Relaxed structures from a DFT study of these cases:
- HfCl4 adsorbed on a full inhibitor layer of acetic acid (bound by AcOH → C2H3O2* + ½ H2; 7.6 per nm²) on bare Ru(0001)
- the reaction [C2H3O2]* + HfCl4 → Cl* + [C2H3O2]HfCl3* at a full inhibitor layer of acetic acid (bound by AcOH → C2H3O2* + ½ H2; 7.6 per nm²) on bare Ru(0001)
- the reaction HfCl4 → HfCl3* + Cl* at a full inhibitor layer of acetic acid (bound by AcOH → C2H3O2* + ½ H2; 7.6 per nm²) on bare Ru(0001)
- HfCl4 adsorbed on a full inhibitor layer of acetic acid (bound by AcOH → C2H3O2* + ½ H2; 7.6 per nm²), less one molecule per cell, on bare Ru(0001)
- the reaction [C2H3O2]* + HfCl4 → Cl* + [C2H3O2]HfCl3* at a full inhibitor layer of acetic acid (bound by AcOH → C2H3O2* + ½ H2; 7.6 per nm²), less one molecule per cell, on bare Ru(0001)
- the reaction HfCl4 → HfCl3* + Cl* at a full inhibitor layer of acetic acid (bound by AcOH → C2H3O2* + ½ H2; 7.6 per nm²), less one molecule per cell, on bare Ru(0001)

They can include metastable forms and reference structures, such as a clean host or a free molecule. Learned potentials proposed many of the starting structures, and made any amorphous part.

A slab (C22H33O22Ru100), relaxed in r2SCAN+rVV10 with the first 50 atoms held:
177
Lattice="13.485 0 0 -6.7425 11.6784 0 0 0 25" pbc="T T F"
Ru 0 1.557 6
Ru 2.697 1.557 6
Ru 5.394 1.557 6
Ru 8.091 1.557 6
Ru 10.788 1.557 6
Ru -1.349 3.893 6
Ru 1.348 3.893 6
Ru 4.045 3.893 6
Ru 6.742 3.893 6
Ru 9.439 3.893 6
Ru -2.697 6.229 6
Ru 0 6.229 6
Ru 2.697 6.229 6
Ru 5.394 6.229 6
Ru 8.091 6.229 6
Ru -4.046 8.564 6
Ru -1.349 8.564 6
Ru 1.348 8.564 6
Ru 4.045 8.564 6
Ru 6.742 8.564 6
Ru -5.394 10.9 6
Ru -2.697 10.9 6
Ru 0 10.9 6
Ru 2.697 10.9 6
Ru 5.394 10.9 6
Ru 1.348 0.779 8.126
Ru 4.045 0.779 8.126
Ru 6.742 0.779 8.126
Ru 9.439 0.779 8.126
Ru 12.136 0.779 8.126
Ru 0 3.114 8.126
Ru 2.697 3.114 8.126
Ru 5.394 3.114 8.126
Ru 8.091 3.114 8.126
Ru 10.788 3.114 8.126
Ru -1.349 5.45 8.126
Ru 1.348 5.45 8.126
Ru 4.045 5.45 8.126
Ru 6.742 5.45 8.126
Ru 9.439 5.45 8.126
Ru -2.697 7.786 8.126
Ru 0 7.786 8.126
Ru 2.697 7.786 8.126
Ru 5.394 7.786 8.126
Ru 8.091 7.786 8.126
Ru -4.046 10.121 8.126
Ru -1.349 10.121 8.126
Ru 1.348 10.121 8.126
Ru 4.045 10.121 8.126
Ru 6.742 10.121 8.126
Ru 0.002 1.564 10.248
Ru -2.703 6.223 10.249
Ru 5.39 6.225 10.223
Ru 8.095 6.222 10.249
Ru -4.04 8.559 10.245
Ru 6.744 8.569 10.25
Ru -5.394 10.9 10.246
Ru 5.395 10.906 10.247
Ru 2.701 1.557 10.263
Ru 5.397 1.551 10.261
Ru 8.089 1.554 10.269
Ru 10.788 1.56 10.26
Ru -1.349 3.892 10.257
Ru 1.347 3.897 10.259
Ru 4.043 3.89 10.257
Ru 6.746 3.888 10.253
Ru 9.442 3.89 10.264
Ru 0.001 6.233 10.259
Ru 2.694 6.223 10.262
Ru -1.346 8.566 10.259
Ru 1.352 8.566 10.258
Ru 4.053 8.569 10.253
Ru -2.699 10.897 10.262
Ru -0.004 10.902 10.266
Ru 2.698 10.901 10.264
Ru 1.345 0.74 12.29
Ru 4.058 0.785 12.311
Ru 6.767 0.756 12.313
Ru 9.482 0.784 12.313
Ru 12.133 0.781 12.287
Ru 0.026 3.112 12.296
Ru 2.667 3.133 12.302
Ru 5.372 3.088 12.294
Ru 8.084 3.116 12.302
Ru 10.811 3.151 12.306
Ru -1.368 5.445 12.289
Ru 1.344 5.482 12.307
Ru 4.068 5.457 12.277
Ru 6.706 5.473 12.255
Ru 9.38 5.46 12.306
Ru 5.423 7.743 12.261
Ru -2.694 7.793 12.284
Ru 0.026 7.775 12.3
Ru 2.736 7.807 12.298
Ru 8.088 7.788 12.27
Ru -4.096 10.119 12.285
Ru -1.381 10.095 12.312
Ru 1.334 10.138 12.306
Ru 4.067 10.091 12.295
Ru 6.724 10.102 12.255
O 5.454 6.308 13.916
H 8.787 3.083 14.156
O 11.999 0.751 14.338
O 9.003 5.692 14.304
O -2.674 7.94 14.323
O -4.473 10.125 14.343
O 1.296 0.461 14.357
O 6.914 0.582 14.377
O 9.756 0.823 14.394
O 4.146 0.942 14.395
O 5.196 2.926 14.352
O 0.21 3.074 14.356
O 2.447 3.147 14.372
O 10.931 3.386 14.383
O -1.478 5.346 14.35
O 1.319 5.706 14.38
O 0.166 7.63 14.354
O 3.01 7.931 14.391
O -1.578 9.898 14.377
O 4.126 9.871 14.362
O 1.239 10.286 14.38
H 7.041 3.519 14.612
C 10.894 0.801 14.943
C 1.324 3.056 14.942
C 8.092 3.534 14.904
C 0.769 6.693 14.943
C -2.172 8.925 14.928
C -5.059 11.083 14.926
C 4.681 1.934 14.953
C -2.044 4.395 14.95
C 3.581 8.903 14.962
C 0.676 11.255 14.956
C 5.721 6.696 15.182
C 8.503 4.943 15.253
O 6.306 7.729 15.406
H 8.186 2.862 15.759
H 5.597 4.757 16.032
H 4.097 5.666 16.055
C 5.178 5.748 16.204
C 10.968 0.832 16.441
C 1.322 2.921 16.435
C -2.121 4.485 16.445
O 8.342 5.353 16.393
C 0.809 6.761 16.441
C -2.288 8.93 16.423
C -5.341 10.93 16.392
C 4.745 1.98 16.45
C 3.655 8.915 16.461
C 0.566 11.225 16.451
H -5.464 9.876 16.635
H 11.687 1.594 16.741
H 2.035 2.153 16.728
H -2.459 5.483 16.722
H -3.055 8.225 16.737
H -0.492 11.245 16.713
H -6.233 11.498 16.652
H 5.789 2.07 16.755
H 0.332 2.653 16.792
H 4.222 2.869 16.804
H 10.674 3.751 16.85
H 1.627 6.163 16.836
H -0.136 6.379 16.831
H 0.913 7.798 16.756
H 4.687 9.093 16.762
H 3.037 9.733 16.834
H -2.525 9.935 16.77
H 4.594 11.546 16.792
H 7.777 0.435 16.876
H 9.997 1.039 16.885
H 4.306 1.087 16.89
H 1.636 3.865 16.886
H -1.124 4.32 16.858
H 3.306 7.975 16.879
H -1.326 8.641 16.851
H 1.021 10.327 16.86
H -4.499 11.327 16.963
H 5.424 6.091 17.206
